Relaxed structures: F-43m CuBr(110) on Pnma Ca3SiO(100)

3 cells of CuBr(110) on 1 of Ca3SiO(100), with [1-1-2] along [001]; the film is strained by −3.4% and −3.8% in the plane and +4.2% along its normal. The learned potential PET-MAD placed the film on the substrate, for up to three pairs of terminations. DFT then relaxed up to 6 Å on each side of the interface, with the rest of the substrate held and the rest of the film rigid, and the same atoms of each slab alone.

The interface (36 Br, 42 Ca, 36 Cu, 14 O and 14 Si atoms), relaxed in r2SCAN+rVV10:
142
Lattice="6.652 0 0 0 9.3745 0 0 0 60.48" pbc="T T F"
Ca 5.628 0.009 6.915
Ca 0.983 4.698 6.9
Ca 3.203 2.325 8.069
O 2.995 4.676 8.064
Ca 3.449 6.996 8.072
O 3.622 9.363 8.082
Si 0.02 2.321 8.327
Si 6.605 7.003 8.325
Ca 5.02 4.564 9.644
Ca 1.603 9.251 9.586
Ca 1.727 4.808 9.937
Ca 4.888 0.121 9.975
Si 3.318 7.051 11.442
Ca 0.203 2.337 11.46
Si 3.336 2.372 11.468
O 6.641 4.684 11.478
Ca 6.446 7.028 11.462
O 0.016 9.372 11.475
Ca 5.033 0.155 13.14
Ca 5.033 4.532 13.14
Ca 1.707 4.842 13.051
Ca 1.707 9.219 13.051
Si 0.003 7.031 14.737
O 3.326 0 14.753
Ca 3.108 2.344 14.75
Si 6.649 2.344 14.77
O 3.326 4.687 14.753
Ca 3.544 7.031 14.756
Ca 1.619 4.842 16.367
Ca 1.619 9.219 16.367
Ca 4.945 0.155 16.456
Ca 4.945 4.532 16.456
O 0 0 18.069
Ca 0.218 2.344 18.066
Si 3.329 2.344 18.086
O 0 4.687 18.069
Si 3.323 7.031 18.053
Ca 6.434 7.031 18.072
Ca 1.707 4.842 19.683
Ca 1.707 9.219 19.683
Ca 5.033 0.155 19.772
Ca 5.033 4.532 19.772
O 3.326 0 21.385
Ca 3.108 2.344 21.382
Si 6.649 2.344 21.402
O 3.326 4.687 21.385
Si 0.003 7.031 21.369
Ca 3.544 7.031 21.388
Ca 1.619 4.842 22.999
Ca 1.619 9.219 22.999
Ca 4.945 0.155 23.088
Ca 4.945 4.532 23.088
Ca 0.131 2.342 24.633
Si 3.329 2.344 24.635
O 0.031 4.697 24.63
Si 3.326 7.034 24.606
O 6.646 0.016 24.684
Ca 6.488 7.057 24.675
Ca 1.874 4.696 26.213
Ca 1.76 9.358 26.287
Ca 5.138 4.633 26.427
Ca 5.134 0.147 26.685
Si 0.12 2.575 27.711
Si 0.235 7.003 27.689
O 3.215 0.031 27.95
Ca 3.424 6.995 27.854
O 3.523 4.673 27.971
Ca 3.188 2.377 28.079
Cu 0.523 4.837 28.608
Cu 6.056 1.617 29.533
Ca 1.811 9.11 29.884
Ca 4.619 4.594 30.131
Br 3.893 7.245 30.526
Br 3.01 2.282 30.925
Br 0.721 5.14 31.039
Br 6.033 0.351 31.479
Cu 1.056 3.171 32.428
Br 2.45 8.835 33.118
Br 4.562 5.029 33.208
Cu 6.284 1.547 33.597
Cu 4.167 7.273 33.691
Cu 2.529 4.234 34.233
Cu 1.805 1.889 34.364
Cu 0.111 3.698 34.566
Cu 1.145 8.899 35.039
Br 5.461 8.793 35.072
Br 1.093 5.877 35.222
Br 3.839 2.437 35.409
Cu 2.362 1.717 37.18
Br 0.053 2.428 37.183
Cu 0.145 4.841 37.18
Br 4.488 5.552 37.183
Cu 4.579 7.966 37.18
Br 2.27 8.677 37.183
Cu 5.688 1.717 39.252
Br 3.379 2.428 39.255
Cu 3.471 4.841 39.252
Br 1.162 5.552 39.255
Cu 1.253 7.966 39.252
Br 5.596 8.677 39.255
Cu 2.362 1.717 41.325
Br 0.053 2.428 41.327
Cu 0.145 4.841 41.325
Br 4.488 5.552 41.327
Cu 4.579 7.966 41.325
Br 2.27 8.677 41.327
Cu 5.688 1.717 43.397
Br 3.379 2.428 43.399
Cu 3.471 4.841 43.397
Br 1.162 5.552 43.399
Cu 1.253 7.966 43.397
Br 5.596 8.677 43.399
Cu 2.362 1.717 45.469
Br 0.053 2.428 45.471
Cu 0.145 4.841 45.469
Br 4.488 5.552 45.471
Cu 4.579 7.966 45.469
Br 2.27 8.677 45.471
Cu 5.688 1.717 47.541
Br 3.379 2.428 47.543
Cu 3.471 4.841 47.541
Br 1.162 5.552 47.543
Cu 1.253 7.966 47.541
Br 5.596 8.677 47.543
Br 0.218 2.547 49.444
Br 4.653 5.671 49.444
Br 2.435 8.796 49.444
Cu 2.447 1.78 49.923
Cu 0.23 4.905 49.923
Cu 4.664 8.03 49.923
Br 3.792 2.727 51.598
Br 1.575 5.852 51.598
Br 6.01 8.976 51.598
Cu 6.26 2.127 51.736
Cu 4.043 5.252 51.736
Cu 1.825 8.377 51.736
Cu 1.996 1.471 52.576
Cu 6.43 4.596 52.576
Cu 4.213 7.721 52.576
Br 0.369 2.666 53.904
Br 4.804 5.791 53.904
Br 2.586 8.916 53.904

The strained slab of F-43m CuBr(110) alone (36 Br and 36 Cu atoms), relaxed in r2SCAN+rVV10:
72
Lattice="6.652 0 0 0 9.3745 0 0 0 38.4" pbc="T T F"
Br 3.323 2.394 7.658
Br 1.105 5.521 7.651
Br 5.538 8.644 7.656
Cu 4.984 1.225 8.96
Cu 2.765 4.354 8.958
Cu 0.555 7.479 8.95
Cu 2.6 1.894 9.84
Cu 0.392 5.027 9.84
Cu 4.83 8.143 9.844
Br 0.11 2.471 9.974
Br 4.546 5.594 9.971
Br 2.331 8.72 9.972
Cu 5.386 1.505 11.602
Cu 3.174 4.625 11.604
Cu 0.94 7.742 11.581
Br 3.17 2.277 12.136
Br 0.957 5.401 12.137
Br 5.388 8.53 12.14
Cu 1.976 1.436 14.025
Br 6.319 2.147 14.027
Cu 6.411 4.561 14.025
Br 4.102 5.272 14.027
Cu 4.194 7.686 14.025
Br 1.885 8.397 14.027
Cu 5.302 1.436 16.097
Br 2.993 2.147 16.1
Cu 3.085 4.561 16.097
Br 0.776 5.272 16.1
Cu 0.868 7.686 16.097
Br 5.211 8.397 16.1
Cu 1.976 1.436 18.169
Br 6.319 2.147 18.172
Cu 6.411 4.561 18.169
Br 4.102 5.272 18.172
Cu 4.194 7.686 18.169
Br 1.885 8.397 18.172
Cu 5.302 1.436 20.242
Br 2.993 2.147 20.244
Cu 3.085 4.561 20.242
Br 0.776 5.272 20.244
Cu 0.868 7.686 20.242
Br 5.211 8.397 20.244
Cu 1.976 1.436 22.314
Br 6.319 2.147 22.316
Cu 6.411 4.561 22.314
Br 4.102 5.272 22.316
Cu 4.194 7.686 22.314
Br 1.885 8.397 22.316
Cu 5.302 1.436 24.386
Br 2.993 2.147 24.388
Cu 3.085 4.561 24.386
Br 0.776 5.272 24.388
Cu 0.868 7.686 24.386
Br 5.211 8.397 24.388
Br 6.484 2.266 26.289
Br 4.267 5.391 26.289
Br 2.05 8.516 26.289
Cu 2.061 1.5 26.768
Cu 6.496 4.625 26.768
Cu 4.279 7.75 26.768
Br 3.407 2.446 28.443
Br 1.19 5.571 28.443
Br 5.624 8.696 28.443
Cu 5.874 1.847 28.581
Cu 3.657 4.972 28.581
Cu 1.44 8.096 28.581
Cu 1.61 1.191 29.421
Cu 6.045 4.316 29.421
Cu 3.827 7.441 29.421
Br 6.635 2.386 30.749
Br 4.418 5.511 30.749
Br 2.201 8.636 30.749

The interface (36 Br, 42 Ca, 36 Cu, 14 O and 14 Si atoms), relaxed in r2SCAN+rVV10:
142
Lattice="6.652 0 0 0 9.3745 0 0 0 60.48" pbc="T T F"
Ca 5.477 0.033 6.722
Ca 5.481 4.658 6.723
Ca 3.089 2.345 7.849
O 3.501 0.025 7.928
O 3.502 4.664 7.928
Ca 3.345 7.03 7.963
Si 6.503 7.036 8.108
Si 6.562 2.344 8.164
Ca 1.514 4.781 9.378
Ca 1.516 9.281 9.377
Ca 4.82 0.141 9.807
Ca 4.82 4.543 9.806
Si 3.283 7.032 11.248
O 6.646 0.004 11.283
Ca 0.231 2.344 11.285
Si 3.294 2.345 11.322
O 6.646 4.683 11.283
Ca 6.483 7.031 11.256
Ca 1.707 4.842 12.863
Ca 1.707 9.219 12.863
Ca 5.033 0.155 12.952
Ca 5.033 4.532 12.952
Si 0.003 7.031 14.549
O 3.326 0 14.565
Ca 3.108 2.344 14.562
Si 6.649 2.344 14.582
O 3.326 4.687 14.565
Ca 3.544 7.031 14.568
Ca 1.619 4.842 16.179
Ca 1.619 9.219 16.179
Ca 4.945 0.155 16.268
Ca 4.945 4.532 16.268
O 0 0 17.881
Ca 0.218 2.344 17.879
Si 3.329 2.344 17.898
O 0 4.687 17.881
Si 3.323 7.031 17.865
Ca 6.434 7.031 17.884
Ca 1.707 4.842 19.495
Ca 1.707 9.219 19.495
Ca 5.033 0.155 19.584
Ca 5.033 4.532 19.584
O 3.326 0 21.198
Ca 3.108 2.344 21.195
Si 6.649 2.344 21.214
O 3.326 4.687 21.198
Si 0.003 7.031 21.181
Ca 3.544 7.031 21.2
Ca 1.619 4.842 22.811
Ca 1.619 9.219 22.811
Ca 4.945 0.155 22.9
Ca 4.945 4.532 22.9
Si 3.348 7.036 24.359
Ca 0.145 2.338 24.53
Si 3.346 2.343 24.463
O 0.003 4.691 24.456
Ca 6.47 7.038 24.459
O 0.006 9.371 24.465
Ca 1.838 4.829 26.035
Ca 1.837 9.24 26.072
Ca 5.133 0.028 26.409
Ca 5.129 4.665 26.363
Si 0.179 2.331 27.517
Si 0.194 7.032 27.458
O 3.252 4.752 27.754
O 3.252 9.331 27.84
Ca 3.412 2.379 27.914
Ca 3.716 7.001 28.2
Ca 1.269 4.766 29.249
Ca 1.419 9.252 29.324
Cu 6.156 2.284 29.628
Br 2.959 2.908 30.68
Br 2.491 6.845 30.865
Br 5.763 8.737 30.95
Br 6.097 2.741 31.941
Cu 2.945 4.957 32.423
Cu 0.542 0.661 32.561
Cu 1.774 2.903 33.095
Br 2.825 0.501 33.208
Br 5.207 5.966 33.193
Cu 5.681 8.268 33.405
Cu 0.735 5.113 33.453
Cu 1.394 8.417 34.488
Cu 2.644 4.441 34.74
Cu 0.423 3.41 35.116
Br 6.165 0.266 35.261
Br 4.621 3.359 35.589
Br 2.442 6.697 35.692
Br 3.302 0.164 37.495
Cu 3.394 2.578 37.492
Br 1.085 3.289 37.495
Cu 1.177 5.703 37.492
Br 5.52 6.414 37.495
Cu 5.611 8.828 37.492
Br 6.628 0.164 39.567
Cu 0.068 2.578 39.565
Br 4.411 3.289 39.567
Cu 4.503 5.703 39.565
Br 2.194 6.414 39.567
Cu 2.285 8.828 39.565
Br 3.302 0.164 41.639
Cu 3.394 2.578 41.637
Br 1.085 3.289 41.639
Cu 1.177 5.703 41.637
Br 5.52 6.414 41.639
Cu 5.611 8.828 41.637
Br 6.628 0.164 43.711
Cu 0.068 2.578 43.709
Br 4.411 3.289 43.711
Cu 4.503 5.703 43.709
Br 2.194 6.414 43.711
Cu 2.285 8.828 43.709
Br 3.302 0.164 45.783
Cu 3.394 2.578 45.781
Br 1.085 3.289 45.783
Cu 1.177 5.703 45.781
Br 5.52 6.414 45.783
Cu 5.611 8.828 45.781
Br 6.628 0.164 47.855
Cu 0.068 2.578 47.853
Br 4.411 3.289 47.855
Cu 4.503 5.703 47.853
Br 2.194 6.414 47.855
Cu 2.285 8.828 47.853
Br 3.467 0.283 49.756
Br 1.25 3.408 49.756
Br 5.685 6.533 49.756
Cu 3.479 2.642 50.235
Cu 1.261 5.767 50.235
Cu 5.696 8.891 50.235
Br 0.39 0.464 51.91
Br 4.824 3.588 51.91
Br 2.607 6.713 51.91
Cu 0.64 2.989 52.048
Cu 5.075 6.113 52.048
Cu 2.857 9.238 52.048
Cu 3.027 2.333 52.888
Cu 0.81 5.458 52.888
Cu 5.245 8.582 52.888
Br 3.618 0.403 54.216
Br 1.401 3.528 54.216
Br 5.836 6.653 54.216

The interface (36 Br, 42 Ca, 36 Cu, 14 O and 14 Si atoms), relaxed in r2SCAN+rVV10:
142
Lattice="6.652 0 0 0 9.3745 0 0 0 60.48" pbc="T T F"
Ca 1.133 4.714 6.641
Ca 1.132 9.354 6.64
Ca 3.561 7.03 7.744
O 3.124 4.708 7.83
O 3.124 9.35 7.83
Ca 3.322 2.344 7.853
Si 0.129 2.345 8.047
Si 0.075 7.033 8.084
Ca 5.101 0.086 9.35
Ca 5.102 4.599 9.35
Ca 1.805 4.823 9.691
Ca 1.804 9.234 9.691
Ca 0.161 2.344 11.181
Si 3.381 2.345 11.188
O 0.014 4.689 11.211
Si 3.365 7.034 11.218
Ca 6.421 7.03 11.216
O 0.014 9.372 11.211
Ca 1.707 4.842 12.791
Ca 1.707 9.219 12.791
Ca 5.033 0.155 12.88
Ca 5.033 4.532 12.88
O 3.326 0 14.494
Ca 3.108 2.344 14.491
Si 6.649 2.344 14.51
O 3.326 4.687 14.494
Si 0.003 7.031 14.477
Ca 3.544 7.031 14.496
Ca 1.619 4.842 16.107
Ca 1.619 9.219 16.107
Ca 4.945 0.155 16.196
Ca 4.945 4.532 16.196
O 0 0 17.81
Ca 0.218 2.344 17.807
Si 3.329 2.344 17.826
O 0 4.687 17.81
Si 3.323 7.031 17.793
Ca 6.434 7.031 17.812
Ca 1.707 4.842 19.423
Ca 1.707 9.219 19.423
Ca 5.033 0.155 19.512
Ca 5.033 4.532 19.512
O 3.326 0 21.126
Ca 3.108 2.344 21.123
Si 6.649 2.344 21.142
O 3.326 4.687 21.126
Si 0.003 7.031 21.109
Ca 3.544 7.031 21.129
Ca 1.619 4.842 22.739
Ca 1.619 9.219 22.739
Ca 4.945 0.155 22.828
Ca 4.945 4.532 22.828
Si 3.283 7.021 24.338
Ca 0.14 2.326 24.43
Si 3.265 2.332 24.352
O 6.618 4.672 24.389
Ca 6.529 7.021 24.39
O 6.618 9.359 24.386
Ca 4.8 4.643 26.018
Ca 4.8 9.366 26.034
Ca 1.493 4.702 26.273
Ca 1.49 9.31 26.288
Si 6.457 2.285 27.418
Si 6.339 7.003 27.377
O 3.332 4.674 27.705
O 3.341 9.333 27.741
Ca 3.076 2.316 27.929
Ca 3.006 7.001 27.997
Ca 5.139 4.749 29.284
Ca 5.14 9.254 29.35
Cu 0.43 2.298 29.561
Br 3.922 2.389 30.665
Br 3.895 6.955 30.699
Br 0.899 4.357 30.815
Br 0.437 0.537 31.475
Cu 6.455 3.822 32.798
Cu 5.431 1.663 32.954
Br 3.714 9.344 33.406
Cu 1.352 8.816 33.519
Br 1.257 6.414 33.599
Cu 4.417 3.471 34.19
Cu 6.04 5.169 34.692
Cu 3.068 5.547 34.921
Cu 6.569 2.737 34.962
Cu 4.573 1.172 35.291
Br 2.39 3.311 35.446
Br 0.362 0.361 35.519
Br 4.79 6.894 35.664
Br 3.799 0.247 37.464
Cu 3.707 2.661 37.462
Br 6.016 3.372 37.464
Cu 5.924 5.786 37.462
Br 1.581 6.497 37.464
Cu 1.49 8.911 37.462
Br 0.473 0.247 39.536
Cu 0.381 2.661 39.534
Br 2.69 3.372 39.536
Cu 2.598 5.786 39.534
Br 4.907 6.497 39.536
Cu 4.816 8.911 39.534
Br 3.799 0.247 41.609
Cu 3.707 2.661 41.606
Br 6.016 3.372 41.609
Cu 5.924 5.786 41.606
Br 1.581 6.497 41.609
Cu 1.49 8.911 41.606
Br 0.473 0.247 43.681
Cu 0.381 2.661 43.678
Br 2.69 3.372 43.681
Cu 2.598 5.786 43.678
Br 4.907 6.497 43.681
Cu 4.816 8.911 43.678
Br 3.799 0.247 45.753
Cu 3.707 2.661 45.75
Br 6.016 3.372 45.753
Cu 5.924 5.786 45.75
Br 1.581 6.497 45.753
Cu 1.49 8.911 45.75
Br 0.473 0.247 47.825
Cu 0.381 2.661 47.823
Br 2.69 3.372 47.825
Cu 2.598 5.786 47.823
Br 4.907 6.497 47.825
Cu 4.816 8.911 47.823
Br 3.634 0.366 49.726
Br 5.851 3.491 49.726
Br 1.416 6.616 49.726
Cu 3.622 2.725 50.205
Cu 5.839 5.85 50.205
Cu 1.405 8.975 50.205
Br 0.059 0.547 51.88
Br 2.276 3.671 51.88
Br 4.494 6.796 51.88
Cu 6.461 3.072 52.018
Cu 2.026 6.197 52.018
Cu 4.244 9.321 52.018
Cu 4.073 2.416 52.857
Cu 6.291 5.541 52.857
Cu 1.856 8.666 52.857
Br 3.483 0.486 54.185
Br 5.7 3.611 54.185
Br 1.265 6.736 54.185
